Relaxed structures: Fd-3m SrPd2(111) on P6422 TaSi2(0001)

3 cells of SrPd2(111) on 4 of TaSi2(0001), with [11-2] along [11-20]; the film is strained by −0.6% and −0.6% in the plane and +0.7% along its normal. The learned potential PET-MAD placed the film on the substrate, for up to three pairs of terminations. DFT then relaxed up to 6 Å on each side of the interface, with the rest of the substrate held and the rest of the film rigid, and the same atoms of each slab alone.

The interface (36 Pd, 48 Si, 18 Sr and 24 Ta atoms), relaxed in r2SCAN+rVV10:
126
Lattice="9.5344 0 0 -4.7672 8.2571 0 0 0 40.32" pbc="T T F"
Si 3.607 0.728 7.238
Si 8.374 0.728 7.238
Si -1.228 3.403 7.239
Si 3.539 3.403 7.239
Si 1.224 4.857 7.238
Si 5.991 4.857 7.238
Si -3.612 7.532 7.239
Si 1.155 7.532 7.239
Ta 1.193 2.064 7.346
Ta 5.96 2.064 7.346
Ta -1.191 6.193 7.346
Ta 3.577 6.193 7.346
Ta 2.383 0 9.439
Ta 7.15 0 9.439
Si -0.001 1.307 9.443
Si 4.766 1.307 9.443
Si 2.387 2.818 9.442
Si 7.154 2.818 9.442
Ta -0.001 4.128 9.439
Ta 4.766 4.128 9.439
Si -2.385 5.436 9.443
Si 2.382 5.436 9.443
Si 0.003 6.946 9.442
Si 4.77 6.946 9.442
Si 1.14 0.665 11.61
Si 5.907 0.665 11.61
Ta -1.192 2.064 11.606
Ta 3.575 2.064 11.606
Si 1.243 3.466 11.608
Si 6.01 3.466 11.608
Si -1.244 4.794 11.61
Si 3.523 4.794 11.61
Ta -3.576 6.193 11.606
Ta 1.192 6.193 11.606
Si -1.141 7.595 11.608
Si 3.626 7.595 11.608
Si 3.629 0.672 13.813
Si 8.397 0.663 13.787
Ta 1.198 2.069 13.809
Ta 5.95 2.061 13.802
Si -1.248 3.464 13.787
Si 3.515 3.462 13.809
Si 1.244 4.792 13.791
Si 6.014 4.791 13.791
Ta -1.195 6.197 13.787
Ta 3.574 6.192 13.784
Si -3.627 7.593 13.795
Si 1.13 7.598 13.792
Ta 7.137 0.009 15.967
Si 0.007 1.277 15.969
Si 7.148 2.839 15.965
Ta 0.012 4.103 15.972
Ta 4.772 4.146 15.978
Si -2.358 5.413 15.966
Si 2.378 5.432 15.96
Si -0.01 6.97 15.966
Si 4.748 6.965 15.964
Ta -2.39 8.243 15.992
Si 4.748 1.303 16.061
Si 2.4 2.811 16.063
Ta -1.125 2.094 18.025
Ta 5.923 6.129 18.031
Ta 1.174 6.255 18.033
Si 6.094 0.861 18.228
Ta 3.599 2.09 18.238
Si 5.995 3.402 18.2
Si 1.256 3.615 18.238
Si 3.53 4.863 18.196
Si -1.308 7.37 18.25
Si 1.089 0.512 18.264
Si -1.158 4.827 18.284
Si 3.563 7.569 18.272
Pd 0.23 7.979 20.042
Pd 0.811 2.128 20.066
Pd 5.029 4.585 20.182
Sr 6.914 2.187 20.897
Sr 2.009 5.009 20.895
Sr -2.809 7.527 20.959
Pd -0.317 0.767 22.441
Pd -0.3 3.539 22.431
Pd -0.374 6.307 22.438
Pd 2.018 7.705 22.42
Pd 4.395 0.798 22.467
Pd 2.064 2.14 22.48
Pd 4.399 3.494 22.549
Pd -2.749 4.856 22.481
Pd 4.38 6.242 22.483
Sr 6.81 2.142 24.187
Sr 2.021 4.905 24.186
Sr -2.744 7.64 24.209
Pd -1.137 4.896 24.714
Pd 3.609 7.658 24.713
Pd 3.611 2.125 24.764
Sr 0.441 2.151 25.257
Sr 5.208 4.897 25.282
Sr 0.447 7.652 25.253
Pd 2.823 0.765 26.988
Pd 7.592 0.765 26.989
Pd 5.206 2.144 26.985
Pd -1.944 3.517 26.988
Pd 2.824 3.518 26.989
Pd 0.439 4.897 26.985
Pd -1.943 6.27 26.989
Pd 2.823 6.269 26.988
Pd -4.329 7.649 26.985
Sr 0.436 2.142 28.672
Sr 5.203 4.894 28.672
Sr 0.435 7.647 28.672
Pd 6.795 2.142 29.251
Pd 2.028 4.895 29.251
Pd -2.74 7.647 29.251
Sr 3.613 2.141 29.785
Sr -1.154 4.894 29.785
Sr 3.613 7.646 29.785
Pd 1.226 0.776 31.511
Pd 5.993 0.755 31.509
Pd -1.14 2.14 31.514
Pd 1.226 3.507 31.509
Pd 5.993 3.529 31.511
Pd 3.628 4.893 31.514
Pd -3.541 6.259 31.509
Pd 1.226 6.281 31.511
Pd -1.14 7.645 31.514
Sr 3.62 2.142 33.139
Sr -1.147 4.894 33.139
Sr 3.62 7.647 33.139

The strained slab of Fd-3m SrPd2(111) alone (36 Pd and 18 Sr atoms), relaxed in r2SCAN+rVV10:
54
Lattice="9.5344 0 0 -4.7672 8.2571 0 0 0 25.92" pbc="T T F"
Pd 0.43 2.143 6.546
Pd 5.197 4.895 6.546
Pd 0.43 7.648 6.546
Sr 6.786 2.142 6.808
Sr 2.017 4.895 6.808
Sr -2.751 7.648 6.808
Pd -0.369 0.756 8.7
Pd 4.398 0.777 8.699
Pd 2.033 2.142 8.698
Pd -0.37 3.529 8.699
Pd 4.398 3.508 8.701
Pd -2.735 4.895 8.697
Pd -0.369 6.261 8.7
Pd 4.397 6.281 8.698
Pd 2.033 7.647 8.697
Sr 6.788 2.141 10.324
Sr 2.021 4.893 10.324
Sr -2.746 7.645 10.323
Pd 3.609 2.141 10.951
Pd -1.158 4.893 10.951
Pd 3.609 7.645 10.951
Sr 0.433 2.142 11.481
Sr 5.2 4.894 11.481
Sr 0.433 7.647 11.481
Pd 2.815 0.76 13.2
Pd 7.583 0.76 13.201
Pd 5.197 2.139 13.197
Pd -1.952 3.512 13.2
Pd 2.816 3.513 13.201
Pd 0.43 4.891 13.197
Pd -1.951 6.265 13.201
Pd 2.815 6.264 13.2
Pd -4.337 7.644 13.197
Sr 0.427 2.137 14.884
Sr 5.194 4.889 14.884
Sr 0.427 7.642 14.884
Pd 6.786 2.137 15.463
Pd 2.019 4.889 15.463
Pd -2.748 7.642 15.463
Sr 3.604 2.136 15.997
Sr -1.163 4.888 15.997
Sr 3.604 7.641 15.997
Pd 5.984 0.749 17.721
Pd 1.218 0.771 17.722
Pd -1.148 2.135 17.725
Pd 1.217 3.502 17.721
Pd 5.985 3.523 17.722
Pd 3.619 4.888 17.725
Pd -3.55 6.254 17.721
Pd 1.218 6.276 17.722
Pd -1.148 7.64 17.725
Sr 3.612 2.137 19.351
Sr -1.156 4.889 19.351
Sr 3.612 7.642 19.351

The interface (36 Pd, 48 Si, 18 Sr and 24 Ta atoms), relaxed in r2SCAN+rVV10:
126
Lattice="9.5344 0 0 -4.7672 8.2571 0 0 0 40.32" pbc="T T F"
Si 3.607 0.728 6.927
Si 8.374 0.728 6.927
Si -1.228 3.403 6.928
Si 3.539 3.403 6.928
Si 1.224 4.857 6.927
Si 5.991 4.857 6.927
Si -3.612 7.532 6.928
Si 1.155 7.532 6.928
Ta 1.193 2.064 7.035
Ta 5.96 2.064 7.035
Ta -1.191 6.193 7.035
Ta 3.577 6.193 7.035
Ta 2.383 0 9.128
Ta 7.15 0 9.128
Si -0.001 1.307 9.132
Si 4.766 1.307 9.132
Si 2.387 2.818 9.131
Si 7.154 2.818 9.131
Ta -0.001 4.128 9.128
Ta 4.766 4.128 9.128
Si -2.385 5.436 9.132
Si 2.382 5.436 9.132
Si 0.003 6.946 9.131
Si 4.77 6.946 9.131
Si 1.14 0.665 11.299
Si 5.907 0.665 11.299
Ta -1.192 2.064 11.295
Ta 3.575 2.064 11.295
Si 1.243 3.466 11.297
Si 6.01 3.466 11.297
Si -1.244 4.794 11.299
Si 3.523 4.794 11.299
Ta -3.576 6.193 11.295
Ta 1.192 6.193 11.295
Si -1.141 7.595 11.297
Si 3.626 7.595 11.297
Si 3.646 0.67 13.476
Si 8.398 0.667 13.48
Ta 1.192 2.067 13.48
Ta 5.957 2.067 13.478
Si -1.233 3.468 13.5
Si 3.521 3.458 13.498
Si 1.23 4.79 13.499
Si 6.009 4.801 13.496
Ta -1.195 6.192 13.479
Ta 3.573 6.191 13.478
Si -3.65 7.589 13.473
Si 1.134 7.592 13.48
Ta 2.379 -0.001 15.614
Ta 7.148 0.006 15.654
Si 0 1.294 15.662
Si 4.765 1.295 15.701
Si 2.369 2.841 15.713
Si 7.121 2.861 15.66
Ta -0.001 4.132 15.727
Ta 4.765 4.129 15.675
Si -2.372 5.416 15.704
Si 2.404 5.404 15.663
Si 0.001 6.967 15.662
Si 4.762 6.967 15.695
Ta 8.251 2.064 17.701
Ta 1.285 6.217 17.716
Si 1.139 0.655 17.815
Ta 3.479 1.998 17.801
Ta -3.485 6.246 17.784
Si -1.151 7.592 17.795
Si 3.684 5.126 17.912
Si 5.956 0.615 17.994
Si 5.837 3.153 17.957
Si 3.582 7.665 17.988
Si 1.067 3.256 18.092
Si -1.051 5.006 18.117
Sr 0.124 1.37 20.688
Sr -0.253 7.035 20.683
Sr 4.66 4.21 20.778
Pd 7.054 0.075 22.523
Pd 4.662 1.462 22.526
Pd 2.295 2.834 22.539
Pd 7.068 2.83 22.534
Pd -0.11 4.207 22.531
Pd -2.489 5.572 22.536
Pd 2.268 5.601 22.53
Pd 4.654 6.957 22.542
Pd 2.292 0.084 22.565
Sr -0.119 1.454 24.152
Sr 4.66 4.199 24.186
Sr -0.098 6.949 24.151
Pd 6.246 1.446 24.771
Pd 1.479 4.201 24.774
Pd -3.29 6.946 24.78
Sr 3.069 1.448 25.323
Sr -1.691 4.203 25.319
Sr 3.067 6.96 25.317
Pd 0.686 0.07 27.018
Pd 5.452 0.07 27.017
Pd 7.835 1.449 27.014
Pd 0.685 2.822 27.017
Pd 5.453 2.823 27.018
Pd 3.068 4.202 27.014
Pd 0.686 5.575 27.018
Pd 5.452 5.574 27.017
Pd -1.7 6.954 27.014
Sr 3.066 1.446 28.714
Sr -1.702 4.198 28.714
Sr 3.066 6.95 28.714
Pd -0.111 1.446 29.257
Pd 4.656 4.198 29.257
Pd -0.111 6.95 29.257
Sr 6.242 1.445 29.886
Sr 1.475 4.197 29.886
Sr -3.292 6.95 29.886
Pd 3.867 0.063 31.49
Pd 8.633 0.075 31.488
Pd 1.472 1.443 31.487
Pd -0.9 2.816 31.49
Pd 3.866 2.827 31.488
Pd 6.24 4.195 31.487
Pd -0.901 5.58 31.488
Pd 3.867 5.568 31.49
Pd 1.472 6.948 31.487
Sr 6.246 1.444 33.406
Sr 1.478 4.197 33.406
Sr -3.289 6.949 33.406
Pd 3.064 1.449 33.641
Pd -1.703 4.202 33.641
Pd 3.064 6.954 33.641

The strained slab of Fd-3m SrPd2(111) alone (36 Pd and 18 Sr atoms), relaxed in r2SCAN+rVV10:
54
Lattice="9.5344 0 0 -4.7672 8.2571 0 0 0 25.92" pbc="T T F"
Sr -0.138 1.461 6.56
Sr 4.629 4.213 6.56
Sr -0.138 6.965 6.56
Pd 2.249 0.088 8.208
Pd 7.015 0.076 8.2
Pd 4.622 1.458 8.2
Pd 2.248 2.829 8.2
Pd 7.016 2.841 8.208
Pd -0.145 4.211 8.2
Pd -2.519 5.581 8.2
Pd 2.249 5.593 8.208
Pd 4.622 6.963 8.2
Sr -0.141 1.454 9.928
Sr 4.627 4.207 9.928
Sr -0.141 6.959 9.928
Pd 6.215 1.455 10.455
Pd 1.448 4.207 10.455
Pd -3.319 6.959 10.455
Sr 3.039 1.458 11.032
Sr -1.728 4.21 11.032
Sr 3.039 6.962 11.032
Pd 0.657 0.078 12.725
Pd 5.423 0.078 12.724
Pd 7.806 1.457 12.721
Pd 0.656 2.83 12.724
Pd 5.424 2.831 12.725
Pd 3.038 4.21 12.721
Pd 0.657 5.583 12.725
Pd 5.423 5.582 12.724
Pd -1.729 6.962 12.721
Sr 3.036 1.454 14.421
Sr -1.731 4.206 14.421
Sr 3.036 6.958 14.421
Pd -0.14 1.454 14.964
Pd 4.627 4.206 14.964
Pd -0.14 6.958 14.964
Sr 6.213 1.453 15.592
Sr 1.446 4.205 15.592
Sr -3.321 6.958 15.592
Pd 3.837 0.071 17.197
Pd 8.604 0.083 17.195
Pd 1.443 1.451 17.194
Pd -0.93 2.824 17.197
Pd 3.837 2.835 17.195
Pd 6.21 4.203 17.194
Pd -0.93 5.587 17.195
Pd 3.838 5.576 17.197
Pd 1.443 6.956 17.194
Sr 6.216 1.452 19.113
Sr 1.449 4.205 19.113
Sr -3.318 6.957 19.113
Pd 3.035 1.457 19.348
Pd -1.733 4.21 19.348
Pd 3.035 6.962 19.348
